Relaxed surfaces of Cu2MnSiTe4 (I-42m)

Miller indices refer to the conventional cell with roughly a = 6.1 Å, c = 11.9 Å. A slab's termination, or an adsorbate's site, needn't be the most stable one. Unless it was free, the lattice is the bulk crystal's, which may come from another functional.

A (102) slab (16 Cu, 8 Mn, 8 Si and 32 Te atoms), relaxed in r2SCAN with the first 32 atoms held:
64
Lattice="12.1546 0 0 -6.0773 16.9444 0 0 0 20.85" pbc="T T F"
Te 1.603 4.288 9.257
Te 7.68 4.288 9.257
Si 3.039 2.18 9.366
Si 9.116 2.18 9.366
Cu 3.039 6.416 9.366
Cu 9.116 6.416 9.366
Te 1.436 8.424 9.36
Te 7.513 8.424 9.36
Mn -3.039 10.652 9.366
Mn 3.039 10.652 9.366
Te 1.436 12.879 9.373
Te 7.513 12.879 9.373
Cu -3.039 14.888 9.366
Cu 3.039 14.888 9.366
Te 1.603 0.072 9.476
Te 7.68 0.072 9.476
Te -1.436 14.94 11.374
Te 4.641 14.94 11.374
Cu 0 0.123 11.484
Cu 6.077 0.123 11.484
Te 4.475 2.132 11.477
Te 10.552 2.132 11.477
Mn 0 4.359 11.484
Mn 6.077 4.359 11.484
Te -1.603 6.587 11.49
Te 4.475 6.587 11.49
Cu 0 8.596 11.484
Cu 6.077 8.596 11.484
Si 0 12.832 11.484
Si 6.077 12.832 11.484
Te -1.436 10.724 11.593
Te 4.641 10.724 11.593
Te -1.927 14.584 7.017
Te 4.15 14.584 7.017
Te -1.55 10.484 7.051
Te 4.527 10.484 7.051
Te -1.596 6.274 7.179
Te 4.481 6.274 7.179
Te 4.386 1.99 7.291
Te 10.463 1.99 7.291
Si -0.543 8.375 7.845
Si 5.535 8.375 7.845
Cu -0.494 4.126 7.912
Cu 5.583 4.126 7.912
Cu -0.594 12.673 7.869
Cu 5.483 12.673 7.869
Mn -0.987 16.503 8.568
Mn 5.09 16.503 8.568
Mn -4.026 15.445 12.271
Mn 2.051 15.445 12.271
Cu -3.533 10.884 12.939
Cu 2.545 10.884 12.939
Cu 2.445 2.34 12.982
Cu 8.522 2.34 12.982
Si 2.503 6.636 13.014
Si 8.58 6.636 13.014
Te 1.345 13.02 13.559
Te 7.422 13.02 13.559
Te 1.443 8.735 13.672
Te 7.52 8.735 13.672
Te 1.118 0.422 13.83
Te 7.195 0.422 13.83
Te 1.49 4.526 13.802
Te 7.567 4.526 13.802

A (102) slab (16 Cu, 8 Mn, 8 Si and 32 Te atoms), relaxed in r2SCAN with the first 32 atoms held:
64
Lattice="12.1546 0 0 -6.0773 16.9444 0 0 0 20.85" pbc="T T F"
Te -1.55 10.484 5.801
Te 4.527 10.484 5.801
Te -1.927 14.584 5.767
Te 4.15 14.584 5.767
Te -1.596 6.274 5.929
Te 4.481 6.274 5.929
Te 4.386 1.99 6.041
Te 10.463 1.99 6.041
Si -0.543 8.375 6.595
Si 5.535 8.375 6.595
Cu -0.594 12.673 6.619
Cu 5.483 12.673 6.619
Cu -0.494 4.126 6.662
Cu 5.583 4.126 6.662
Mn -0.987 16.503 7.318
Mn 5.09 16.503 7.318
Te 1.603 4.288 8.007
Te 7.68 4.288 8.007
Si 3.039 2.18 8.116
Si 9.116 2.18 8.116
Cu 3.039 6.416 8.116
Cu 9.116 6.416 8.116
Te 1.436 8.424 8.11
Te 7.513 8.424 8.11
Mn -3.039 10.652 8.116
Mn 3.039 10.652 8.116
Te 1.436 12.879 8.123
Te 7.513 12.879 8.123
Cu -3.039 14.888 8.116
Cu 3.039 14.888 8.116
Te 1.603 0.072 8.226
Te 7.68 0.072 8.226
Te -1.388 14.996 10.129
Te 4.689 14.996 10.129
Te -1.553 6.596 10.229
Te 4.524 6.596 10.229
Si -0.027 12.821 10.227
Si 6.05 12.821 10.227
Te 4.424 2.105 10.271
Te 10.502 2.105 10.271
Mn 0.023 4.243 10.261
Mn 6.101 4.243 10.261
Te -1.428 10.671 10.318
Te 4.649 10.671 10.318
Cu 0.136 0.195 10.354
Cu 6.214 0.195 10.354
Cu 0.132 8.603 10.374
Cu 6.209 8.603 10.374
Mn -3.963 15.427 11.103
Mn 2.114 15.427 11.103
Si 2.521 6.651 11.708
Si 8.598 6.651 11.708
Cu -3.502 10.87 11.692
Cu 2.575 10.87 11.692
Cu 2.394 2.36 11.775
Cu 8.471 2.36 11.775
Te 1.337 12.987 12.3
Te 7.415 12.987 12.3
Te 1.534 8.733 12.531
Te 7.611 8.733 12.531
Te 1.49 4.57 12.563
Te 7.568 4.57 12.563
Te 1.186 0.396 12.691
Te 7.263 0.396 12.691

A (102) slab with H added as an adsorbate (16 Cu, 1 H, 8 Mn, 8 Si and 32 Te atoms, net moment 0.6 μB), relaxed in r2SCAN with the first 32 atoms held:
65
Lattice="12.1546 0 0 -6.0773 16.9444 0 0 0 20.85" pbc="T T F"
Te -1.55 10.484 5.801
Te 4.527 10.484 5.801
Te -1.927 14.584 5.767
Te 4.15 14.584 5.767
Te -1.596 6.274 5.929
Te 4.481 6.274 5.929
Te 4.386 1.99 6.041
Te 10.463 1.99 6.041
Si -0.543 8.375 6.595
Si 5.535 8.375 6.595
Cu -0.594 12.673 6.619
Cu 5.483 12.673 6.619
Cu -0.494 4.126 6.662
Cu 5.583 4.126 6.662
Mn -0.987 16.503 7.318
Mn 5.09 16.503 7.318
Te 1.603 4.288 8.007
Te 7.68 4.288 8.007
Si 3.039 2.18 8.116
Si 9.116 2.18 8.116
Cu 3.039 6.416 8.116
Cu 9.116 6.416 8.116
Te 1.436 8.424 8.11
Te 7.513 8.424 8.11
Mn -3.039 10.652 8.116
Mn 3.039 10.652 8.116
Te 1.436 12.879 8.123
Te 7.513 12.879 8.123
Cu -3.039 14.888 8.116
Cu 3.039 14.888 8.116
Te 1.603 0.072 8.226
Te 7.68 0.072 8.226
Te -1.389 14.983 10.122
Te 4.706 15.019 10.126
Te -1.587 6.566 10.205
Te 4.528 6.645 10.22
Si -0.048 12.78 10.22
Si 6.053 12.821 10.228
Te 10.528 2.146 10.269
Te 4.452 2.161 10.266
Mn 0.022 4.332 10.261
Mn 6.144 4.331 10.308
Te -1.436 10.625 10.34
Te 4.633 10.697 10.31
Cu 0.14 0.233 10.371
Cu 6.176 0.221 10.358
Cu 0.117 8.514 10.391
Cu 6.215 8.661 10.36
Mn 2.036 15.343 10.8
Mn -3.985 15.392 11.031
Si 2.52 6.66 11.683
Cu -3.525 10.775 11.722
Cu 2.561 10.872 11.69
Cu 2.425 2.344 11.782
Cu 8.534 2.286 11.843
Si 9.05 6.57 12.253
Te 1.356 13.024 12.262
Te 7.448 12.965 12.277
Te 7.589 8.611 12.491
Te 1.529 8.732 12.538
Te 7.389 0.234 12.601
Te 7.589 4.514 12.589
Te 1.513 4.566 12.562
Te 1.244 0.359 12.679
H -2.157 6.55 13.401

A (102) slab (16 Cu, 8 Mn, 8 Si and 32 Te atoms, net moment 1.7 μB), relaxed in r2SCAN with the first 32 atoms held:
64
Lattice="12.1546 0 0 -6.0773 16.9444 0 0 0 20.85" pbc="T T F"
Te -1.55 10.484 5.801
Te 4.527 10.484 5.801
Te -1.927 14.584 5.767
Te 4.15 14.584 5.767
Te -1.596 6.274 5.929
Te 4.481 6.274 5.929
Te 4.386 1.99 6.041
Te 10.463 1.99 6.041
Si -0.543 8.375 6.595
Si 5.535 8.375 6.595
Cu -0.594 12.673 6.619
Cu 5.483 12.673 6.619
Cu -0.494 4.126 6.662
Cu 5.583 4.126 6.662
Mn -0.987 16.503 7.318
Mn 5.09 16.503 7.318
Te 1.603 4.288 8.007
Te 7.68 4.288 8.007
Si 3.039 2.18 8.116
Si 9.116 2.18 8.116
Cu 3.039 6.416 8.116
Cu 9.116 6.416 8.116
Te 1.436 8.424 8.11
Te 7.513 8.424 8.11
Mn -3.039 10.652 8.116
Mn 3.039 10.652 8.116
Te 1.436 12.879 8.123
Te 7.513 12.879 8.123
Cu -3.039 14.888 8.116
Cu 3.039 14.888 8.116
Te 1.603 0.072 8.226
Te 7.68 0.072 8.226
Te -1.4 14.981 10.121
Te 4.71 15.025 10.128
Te -1.602 6.563 10.214
Te 4.523 6.646 10.226
Si -0.054 12.78 10.219
Si 6.058 12.829 10.23
Te 10.519 2.141 10.271
Te 4.453 2.167 10.27
Mn 0.015 4.329 10.258
Mn 6.138 4.335 10.296
Cu 6.184 8.676 10.335
Te -1.437 10.62 10.346
Te 4.623 10.713 10.312
Cu 0.141 0.234 10.365
Cu 6.166 0.221 10.356
Cu 0.115 8.499 10.395
Mn 2.031 15.347 10.76
Mn -3.983 15.404 11.074
Si 2.484 6.674 11.651
Cu -3.546 10.762 11.707
Cu 2.56 10.889 11.702
Cu 8.507 2.27 11.833
Cu 2.423 2.365 11.777
Si 9.022 6.556 12.274
Te 1.354 13.043 12.256
Te 7.446 12.961 12.281
Te 7.558 8.607 12.477
Te 1.531 8.747 12.544
Te 7.391 0.206 12.595
Te 7.551 4.487 12.584
Te 1.507 4.584 12.56
Te 1.224 0.391 12.683

A (102) slab with CH3 added as an adsorbate (1 C, 16 Cu, 3 H, 8 Mn, 8 Si and 32 Te atoms, net moment 0.7 μB), relaxed in r2SCAN with the first 32 atoms held:
68
Lattice="12.1546 0 0 -6.0773 16.9444 0 0 0 20.85" pbc="T T F"
Te -1.55 10.484 5.801
Te 4.527 10.484 5.801
Te -1.927 14.584 5.767
Te 4.15 14.584 5.767
Te -1.596 6.274 5.929
Te 4.481 6.274 5.929
Te 4.386 1.99 6.041
Te 10.463 1.99 6.041
Si -0.543 8.375 6.595
Si 5.535 8.375 6.595
Cu -0.594 12.673 6.619
Cu 5.483 12.673 6.619
Cu -0.494 4.126 6.662
Cu 5.583 4.126 6.662
Mn -0.987 16.503 7.318
Mn 5.09 16.503 7.318
Te 1.603 4.288 8.007
Te 7.68 4.288 8.007
Si 3.039 2.18 8.116
Si 9.116 2.18 8.116
Cu 3.039 6.416 8.116
Cu 9.116 6.416 8.116
Te 1.436 8.424 8.11
Te 7.513 8.424 8.11
Mn -3.039 10.652 8.116
Mn 3.039 10.652 8.116
Te 1.436 12.879 8.123
Te 7.513 12.879 8.123
Cu -3.039 14.888 8.116
Cu 3.039 14.888 8.116
Te 1.603 0.072 8.226
Te 7.68 0.072 8.226
Te -1.394 14.98 10.123
Te 4.707 15.021 10.128
Te -1.609 6.564 10.231
Te 4.531 6.65 10.209
Si -0.051 12.778 10.222
Si 6.054 12.824 10.225
Te 10.525 2.145 10.27
Te 4.466 2.157 10.256
Mn 0.013 4.34 10.257
Mn 6.136 4.339 10.293
Cu 6.207 8.665 10.348
Te -1.44 10.622 10.345
Te 4.634 10.704 10.303
Cu 0.138 0.232 10.362
Cu 6.178 0.212 10.359
Cu 0.105 8.507 10.388
Mn 2.036 15.335 10.785
Mn -3.991 15.393 11.04
Si 2.526 6.658 11.672
Cu -3.536 10.763 11.721
Cu 2.568 10.888 11.685
Cu 2.448 2.323 11.769
Cu 8.523 2.283 11.839
Si 9.052 6.569 12.313
Te 1.354 13.029 12.264
Te 7.445 12.959 12.275
Te 1.546 4.55 12.542
Te 7.564 8.605 12.481
Te 1.545 8.739 12.52
Te 7.401 0.219 12.597
Te 7.562 4.51 12.575
Te 1.231 0.366 12.679
H -1.348 5.663 13.811
C -1.969 6.559 13.799
H -1.317 7.435 13.781
H 9.586 6.585 14.71

A (102) slab (16 Cu, 8 Mn, 8 Si and 32 Te atoms, net moment 1.9 μB), relaxed in r2SCAN with the first 32 atoms held:
64
Lattice="12.1546 0 0 -6.0773 16.9444 0 0 0 20.85" pbc="T T F"
Te -1.55 10.484 5.801
Te 4.527 10.484 5.801
Te -1.927 14.584 5.767
Te 4.15 14.584 5.767
Te -1.596 6.274 5.929
Te 4.481 6.274 5.929
Te 4.386 1.99 6.041
Te 10.463 1.99 6.041
Si -0.543 8.375 6.595
Si 5.535 8.375 6.595
Cu -0.594 12.673 6.619
Cu 5.483 12.673 6.619
Cu -0.494 4.126 6.662
Cu 5.583 4.126 6.662
Mn -0.987 16.503 7.318
Mn 5.09 16.503 7.318
Te 1.603 4.288 8.007
Te 7.68 4.288 8.007
Si 3.039 2.18 8.116
Si 9.116 2.18 8.116
Cu 3.039 6.416 8.116
Cu 9.116 6.416 8.116
Te 1.436 8.424 8.11
Te 7.513 8.424 8.11
Mn -3.039 10.652 8.116
Mn 3.039 10.652 8.116
Te 1.436 12.879 8.123
Te 7.513 12.879 8.123
Cu -3.039 14.888 8.116
Cu 3.039 14.888 8.116
Te 1.603 0.072 8.226
Te 7.68 0.072 8.226
Te -1.393 14.962 10.113
Te 4.708 15.03 10.14
Mn -0.006 4.296 10.241
Te -1.593 6.562 10.209
Si -0.045 12.754 10.225
Si 6.06 12.834 10.229
Te 10.505 2.117 10.268
Te 4.442 2.191 10.27
Mn 6.044 4.426 10.253
Te 4.402 6.713 10.274
Cu 6.144 8.669 10.315
Te -1.354 10.532 10.325
Te 4.61 10.731 10.322
Cu 0.146 0.226 10.363
Cu 6.15 0.235 10.356
Cu 0.335 8.326 10.539
Mn 2.02 15.361 10.755
Mn -3.966 15.417 11.086
Si 2.197 6.835 11.521
Cu -3.481 10.734 11.649
Cu 8.492 2.262 11.828
Cu 2.392 2.468 11.757
Cu 2.583 10.948 11.76
Te 7.5 12.936 12.246
Si 9.011 6.553 12.261
Te 1.347 13.092 12.268
Te 7.559 8.609 12.437
Te 7.517 4.495 12.515
Te 1.414 4.661 12.529
Te 7.37 0.209 12.597
Te 1.261 0.439 12.664
Te 1.541 8.876 12.74
